Relaxed structures: Fd-3m Si(111) on R-3c Al6Ge5(11-20)

6 cells of Si(111) on 1 of Al6Ge5(11-20), with [01-1] along [1-10-1]; the film is strained by +0.9% and −0.9% in the plane and +0.1% along its normal. The learned potential PET-MAD placed the film on the substrate, for up to three pairs of terminations. DFT then relaxed up to 6 Å on each side of the interface, with the rest of the substrate held and the rest of the film rigid, and the same atoms of each slab alone.

The interface (Al48Ge40H6Si96), relaxed in r2SCAN+rVV10:
190
Lattice="7.6489 0 0 -1.7556 10.025 0 0 0 61.44" pbc="T T F"
Al 3.373 0.942 7.047
Ge 3.507 6.195 6.954
Al 5.982 6.365 7.022
Al 2.864 8.685 7.033
Ge 5.341 8.855 6.971
Al -0.418 4.093 7.068
Ge 1.471 2.509 7.269
Al 0.965 0.317 8.484
Al 2 4.702 8.474
Ge 0.09 6.367 8.912
Ge 1.108 8.665 8.911
Ge 4.68 1.462 9.122
Ge 5.925 3.559 9.137
Al 4.378 5.507 9.369
Al 4.475 9.548 9.389
Al 2.904 1.735 10.847
Al 0.06 3.284 10.855
Ge 4.42 7.52 10.87
Ge 0.587 0.721 11.003
Ge 2.373 4.296 10.993
Al -0.961 6.26 11.242
Al 2.149 8.774 11.243
Al 2.833 6.305 12.433
Al 6.007 8.732 12.433
Ge 4.457 0.752 12.729
Ge 6.139 4.26 12.729
Al 6.797 1.727 12.928
Al 3.799 3.286 12.928
Ge 0.596 7.519 13.012
Al 0.374 5.299 14.232
Al 0.817 9.738 14.232
Ge 0.844 1.436 14.727
Ge 2.102 3.576 14.727
Ge 3.791 6.449 14.727
Ge 5.049 8.589 14.727
Al 5.076 0.286 15.222
Al 5.519 4.726 15.222
Ge 5.298 2.506 16.442
Al 2.094 6.739 16.526
Al -0.903 8.298 16.526
Ge -0.246 5.765 16.725
Ge 1.437 9.273 16.725
Al -0.114 1.293 17.021
Al 3.06 3.72 17.021
Al 3.711 1.293 18.144
Al 6.885 3.72 18.144
Ge 3.579 5.765 18.439
Ge 5.261 9.273 18.439
Al 5.919 6.739 18.638
Al 2.921 8.298 18.638
Ge 1.473 2.506 18.723
Al 1.252 0.286 19.943
Al 1.695 4.726 19.943
Ge 4.669 1.436 20.437
Ge 5.927 3.576 20.437
Ge -0.033 6.449 20.437
Ge 1.225 8.589 20.437
Al 4.199 5.299 20.932
Al 4.642 9.738 20.932
Al 2.972 1.727 22.236
Al -0.025 3.286 22.236
Ge 4.42 7.519 22.152
Ge 0.632 0.752 22.435
Ge 2.315 4.26 22.435
Al -0.992 6.305 22.731
Al 2.183 8.732 22.731
Al 6.003 8.752 23.834
Al 2.866 6.289 23.85
Ge 4.408 0.727 24.198
Ge 6.145 4.257 24.172
Al 6.743 1.723 24.282
Al 3.829 3.275 24.29
Ge 0.6 7.485 24.371
Al 0.372 5.326 25.666
Al 0.527 9.541 25.807
Ge 0.882 1.517 26.042
Ge 2.175 3.723 26.081
Ge 3.904 6.351 26.111
Ge 4.941 8.633 26.106
Al 4.741 0.202 26.669
Al 5.54 4.572 26.744
Al 7.104 0.627 27.903
Ge 5.087 2.388 27.931
Al 2.262 6.26 27.945
Al -1.012 8.2 27.902
Ge -0.334 5.835 28.05
Ge 1.506 8.725 28.042
Al 2.481 2.324 28.05
Si 3.325 5.833 30.189
Si 5.503 9.24 30.186
Si 1.532 2.463 30.316
Si 5.269 2.484 30.337
Si -0.403 5.789 30.415
Si 1.556 9.168 30.391
Si 5.282 6.954 30.986
Si 5.282 0.246 31.073
Si -0.414 3.553 31.088
Si 3.387 3.657 31.136
Si 1.452 0.291 31.189
Si 1.516 6.941 31.196
Si 5.259 0.245 33.446
Si 5.317 6.964 33.389
Si 1.421 0.266 33.518
Si -0.439 3.585 33.453
Si 3.395 3.62 33.479
Si 1.499 6.944 33.522
Si 3.358 1.388 34.246
Si 5.315 4.744 34.233
Si 7.155 1.379 34.265
Si 1.472 4.712 34.26
Si -0.417 8.062 34.255
Si 3.434 8.061 34.257
Si 3.334 1.39 36.606
Si 7.159 1.39 36.606
Si 1.474 4.732 36.606
Si 5.299 4.732 36.606
Si -0.386 8.074 36.606
Si 3.439 8.074 36.606
Si 1.431 2.509 37.393
Si 5.255 2.509 37.393
Si -0.429 5.851 37.393
Si 3.395 5.851 37.393
Si 1.535 9.193 37.393
Si 5.36 9.193 37.393
Si 1.439 2.504 39.745
Si 5.264 2.504 39.745
Si -0.421 5.846 39.745
Si 3.404 5.846 39.745
Si 1.544 9.188 39.745
Si 5.368 9.188 39.745
Si 1.396 0.281 40.532
Si 5.221 0.281 40.532
Si -0.464 3.623 40.532
Si 3.361 3.623 40.532
Si 1.501 6.965 40.532
Si 5.325 6.965 40.532
Si 1.404 0.277 42.885
Si 5.229 0.277 42.885
Si -0.456 3.618 42.885
Si 3.369 3.618 42.885
Si 1.509 6.96 42.885
Si 5.333 6.96 42.885
Si 3.326 1.395 43.671
Si 7.15 1.395 43.671
Si 1.466 4.737 43.671
Si 5.29 4.737 43.671
Si -0.394 8.079 43.671
Si 3.43 8.079 43.671
Si 3.334 1.39 46.024
Si 7.159 1.39 46.024
Si 1.474 4.732 46.024
Si 5.299 4.732 46.024
Si -0.386 8.074 46.024
Si 3.439 8.074 46.024
Si 1.431 2.509 46.81
Si 5.255 2.509 46.81
Si -0.429 5.851 46.81
Si 3.395 5.851 46.81
Si 1.535 9.193 46.81
Si 5.36 9.193 46.81
Si 1.427 2.517 49.156
Si 5.251 2.517 49.156
Si -0.433 5.858 49.156
Si 3.391 5.858 49.156
Si 1.531 9.2 49.156
Si 5.356 9.2 49.156
Si 1.383 0.296 49.937
Si 5.207 0.296 49.937
Si -0.477 3.638 49.937
Si 3.347 3.638 49.937
Si 1.487 6.979 49.937
Si 5.312 6.979 49.937
Si 1.372 0.299 52.288
Si 5.197 0.299 52.288
Si -0.488 3.641 52.288
Si 3.337 3.641 52.288
Si 1.477 6.983 52.288
Si 5.301 6.983 52.288
Si 3.292 1.42 53.041
Si 7.117 1.42 53.041
Si 1.432 4.762 53.041
Si 5.257 4.762 53.041
Si -0.428 8.104 53.041
Si 3.397 8.104 53.041
H 3.286 1.426 54.535
H 7.111 1.426 54.535
H 1.426 4.767 54.535
H 5.251 4.767 54.535
H -0.434 8.109 54.535
H 3.391 8.109 54.535

The strained slab of Fd-3m Si(111) alone (H6Si96), relaxed in r2SCAN+rVV10:
102
Lattice="7.6489 0 0 -1.7556 10.025 0 0 0 38.4" pbc="T T F"
Si 1.459 2.467 7.19
Si 5.283 2.466 7.191
Si -0.4 5.808 7.191
Si 3.424 5.808 7.19
Si 1.563 9.149 7.189
Si 5.388 9.149 7.192
Si 1.413 0.245 7.798
Si 5.236 0.244 7.798
Si -0.448 3.586 7.798
Si 3.377 3.586 7.799
Si 1.518 6.928 7.798
Si 5.342 6.927 7.798
Si 1.402 0.251 10.176
Si 5.226 0.251 10.176
Si -0.459 3.592 10.175
Si 3.366 3.593 10.176
Si 1.506 6.934 10.176
Si 5.33 6.934 10.176
Si 3.319 1.372 10.947
Si 7.144 1.372 10.947
Si 1.459 4.714 10.947
Si 5.284 4.714 10.947
Si -0.401 8.055 10.947
Si 3.423 8.056 10.947
Si 3.317 1.366 13.31
Si 7.141 1.366 13.31
Si 1.457 4.708 13.31
Si 5.281 4.708 13.31
Si -0.403 8.05 13.31
Si 3.421 8.05 13.31
Si 1.414 2.485 14.097
Si 5.238 2.485 14.097
Si -0.446 5.827 14.097
Si 3.378 5.827 14.097
Si 1.518 9.168 14.097
Si 5.343 9.168 14.097
Si 1.422 2.48 16.45
Si 5.247 2.48 16.45
Si -0.438 5.822 16.45
Si 3.386 5.822 16.45
Si 1.527 9.164 16.45
Si 5.351 9.164 16.45
Si 1.379 0.257 17.236
Si 5.203 0.257 17.236
Si -0.481 3.599 17.236
Si 3.343 3.599 17.236
Si 1.483 6.941 17.236
Si 5.308 6.941 17.236
Si 1.387 0.253 19.589
Si 5.212 0.253 19.589
Si -0.473 3.594 19.589
Si 3.352 3.594 19.589
Si 1.492 6.936 19.589
Si 5.316 6.936 19.589
Si 3.308 1.371 20.375
Si 7.133 1.371 20.375
Si 1.449 4.713 20.375
Si 5.273 4.713 20.375
Si -0.411 8.055 20.375
Si 3.413 8.055 20.375
Si 3.317 1.366 22.728
Si 7.141 1.366 22.728
Si 1.457 4.708 22.728
Si 5.281 4.708 22.728
Si -0.403 8.05 22.728
Si 3.421 8.05 22.728
Si 1.414 2.485 23.514
Si 5.238 2.485 23.514
Si -0.446 5.827 23.514
Si 3.378 5.827 23.514
Si 1.518 9.168 23.514
Si 5.343 9.168 23.514
Si 1.41 2.493 25.86
Si 5.234 2.493 25.86
Si -0.45 5.834 25.86
Si 3.374 5.834 25.86
Si 1.514 9.176 25.86
Si 5.338 9.176 25.86
Si 1.366 0.272 26.641
Si 5.19 0.272 26.641
Si -0.494 3.614 26.641
Si 3.33 3.614 26.641
Si 1.47 6.955 26.641
Si 5.295 6.955 26.641
Si 1.355 0.276 28.992
Si 5.18 0.276 28.992
Si -0.505 3.617 28.992
Si 3.32 3.617 28.992
Si 1.46 6.959 28.992
Si 5.284 6.959 28.992
Si 3.275 1.396 29.745
Si 7.099 1.396 29.745
Si 1.415 4.738 29.745
Si 5.239 4.738 29.745
Si -0.445 8.08 29.745
Si 3.379 8.08 29.745
H 3.269 1.402 31.239
H 7.094 1.402 31.239
H 1.409 4.743 31.239
H 5.234 4.743 31.239
H -0.451 8.085 31.239
H 3.374 8.085 31.239

The interface (Al48Ge40H6Si96), relaxed in r2SCAN+rVV10:
190
Lattice="7.6489 0 0 -1.7556 10.025 0 0 0 64" pbc="T T F"
Ge 5.24 8.697 7.459
Ge 4.097 6.695 8.235
Al 5.539 4.713 8.669
Al 3.693 9.857 9.068
Ge 5.39 2.382 9.545
Al -0.991 8.163 9.47
Al 2.056 6.769 9.63
Ge 1.326 9.298 9.704
Ge -0.14 5.656 9.8
Al 0.09 1.116 10.127
Al 3.353 3.733 10.454
Al 3.72 1.159 11.281
Al 6.856 3.667 11.26
Ge 3.6 5.905 11.617
Ge 5.247 9.157 11.578
Al 6.025 6.65 11.693
Al 2.797 8.413 11.692
Ge 1.504 2.514 11.793
Al 1.244 0.283 13.062
Al 1.704 4.745 13.083
Ge 4.669 1.436 13.579
Ge 5.927 3.576 13.579
Ge -0.033 6.449 13.579
Ge 1.225 8.589 13.579
Al 4.199 5.299 14.073
Al 4.642 9.738 14.073
Ge 4.42 7.519 15.293
Al 2.972 1.727 15.378
Al -0.025 3.286 15.378
Ge 0.632 0.752 15.576
Ge 2.315 4.26 15.576
Al -0.992 6.305 15.872
Al 2.183 8.732 15.872
Al 2.833 6.305 16.995
Al 6.007 8.732 16.995
Ge 4.457 0.752 17.291
Ge 6.139 4.26 17.291
Al 6.797 1.727 17.49
Al 3.799 3.286 17.49
Ge 0.596 7.519 17.574
Al 0.374 5.299 18.794
Al 0.817 9.738 18.794
Ge 0.844 1.436 19.289
Ge 2.102 3.576 19.289
Ge 3.791 6.449 19.289
Ge 5.049 8.589 19.289
Al 5.076 0.286 19.784
Al 5.519 4.726 19.784
Ge 5.298 2.506 21.003
Al 2.094 6.739 21.088
Al -0.903 8.298 21.088
Ge -0.246 5.765 21.287
Ge 1.437 9.273 21.287
Al -0.114 1.293 21.583
Al 3.06 3.72 21.583
Al 3.711 1.293 22.706
Al 6.885 3.72 22.706
Ge 3.579 5.765 23.002
Ge 5.261 9.273 23.002
Al 5.919 6.739 23.2
Al 2.921 8.298 23.2
Ge 1.473 2.506 23.285
Al 1.252 0.286 24.505
Al 1.695 4.726 24.505
Ge 4.669 1.436 25
Ge 5.927 3.576 25
Ge -0.033 6.449 25
Ge 1.225 8.589 25
Al 4.229 5.322 25.599
Al 4.65 9.738 25.611
Al 0.045 3.23 26.66
Ge 2.385 4.094 26.854
Al 3.218 1.731 27.007
Ge 0.793 0.66 27.064
Ge 4.35 7.573 27.06
Al -0.991 6.421 27.323
Al 2.058 8.871 27.337
Al 2.457 6.174 28.202
Ge 6.3 4.287 28.582
Ge 4.944 0.669 28.732
Al 7.194 1.908 28.891
Ge 0.468 7.74 29.017
Al 5.725 8.951 29.006
Al 4.6 2.955 29.873
Al 0.268 5.429 30.091
Al 1.312 9.939 30.143
Ge 1.658 2.132 30.236
Ge 2.715 4.626 30.17
Si 5.307 8.971 31.959
Si 5.13 2.364 32.267
Si 3.219 5.508 32.389
Si -0.494 5.639 32.392
Si 1.458 9.019 32.404
Si 1.327 2.264 32.567
Si 5.178 6.768 32.915
Si 5.209 0.101 32.975
Si -0.526 10.023 33.138
Si 7.043 3.428 33.166
Si 1.4 6.781 33.153
Si 3.269 3.357 33.31
Si 5.155 0.074 35.389
Si 5.189 6.759 35.358
Si 1.249 0.031 35.494
Si -0.587 3.416 35.509
Si 1.402 6.777 35.5
Si 3.258 3.385 35.605
Si 3.214 1.133 36.248
Si 3.331 7.896 36.24
Si 7.025 1.194 36.272
Si 1.338 4.543 36.273
Si 5.17 4.56 36.266
Si -0.546 7.844 36.254
Si 3.199 1.188 38.616
Si 7.023 1.188 38.616
Si 1.339 4.53 38.616
Si 5.163 4.53 38.616
Si -0.521 7.872 38.616
Si 3.303 7.872 38.616
Si 1.296 2.307 39.402
Si 5.12 2.307 39.402
Si -0.564 5.649 39.402
Si 3.26 5.649 39.402
Si 1.4 8.991 39.402
Si 5.225 8.991 39.402
Si 1.304 2.302 41.755
Si 5.128 2.302 41.755
Si -0.556 5.644 41.755
Si 3.268 5.644 41.755
Si 1.408 8.986 41.755
Si 5.233 8.986 41.755
Si 1.261 0.08 42.541
Si 5.085 0.08 42.541
Si -0.599 3.421 42.541
Si 3.225 3.421 42.541
Si 1.365 6.763 42.541
Si 5.19 6.763 42.541
Si 1.269 0.075 44.894
Si 5.094 0.075 44.894
Si -0.591 3.416 44.894
Si 3.234 3.416 44.894
Si 1.374 6.758 44.894
Si 5.198 6.758 44.894
Si 3.191 1.193 45.68
Si 7.015 1.193 45.68
Si 1.331 4.535 45.68
Si 5.155 4.535 45.68
Si -0.529 7.877 45.68
Si 3.295 7.877 45.68
Si 3.199 1.188 48.033
Si 7.023 1.188 48.033
Si 1.339 4.53 48.033
Si 5.163 4.53 48.033
Si -0.521 7.872 48.033
Si 3.303 7.872 48.033
Si 1.296 2.307 48.819
Si 5.12 2.307 48.819
Si -0.564 5.649 48.819
Si 3.26 5.649 48.819
Si 1.4 8.991 48.819
Si 5.225 8.991 48.819
Si 1.292 2.315 51.166
Si 5.116 2.315 51.166
Si -0.568 5.657 51.166
Si 3.256 5.657 51.166
Si 1.396 8.998 51.166
Si 5.221 8.998 51.166
Si 1.248 0.094 51.947
Si 5.072 0.094 51.947
Si 3.212 3.436 51.947
Si 7.037 3.436 51.947
Si 1.352 6.777 51.947
Si 5.176 6.777 51.947
Si 1.237 0.098 54.298
Si 5.062 0.098 54.298
Si 3.202 3.439 54.298
Si 7.026 3.439 54.298
Si 1.342 6.781 54.298
Si 5.166 6.781 54.298
Si 3.157 1.218 55.051
Si 6.981 1.218 55.051
Si 1.297 4.56 55.051
Si 5.121 4.56 55.051
Si -0.563 7.902 55.051
Si 3.261 7.902 55.051
H 3.151 1.224 56.545
H 6.976 1.224 56.545
H 1.291 4.566 56.545
H 5.116 4.566 56.545
H -0.569 7.907 56.545
H 3.256 7.907 56.545
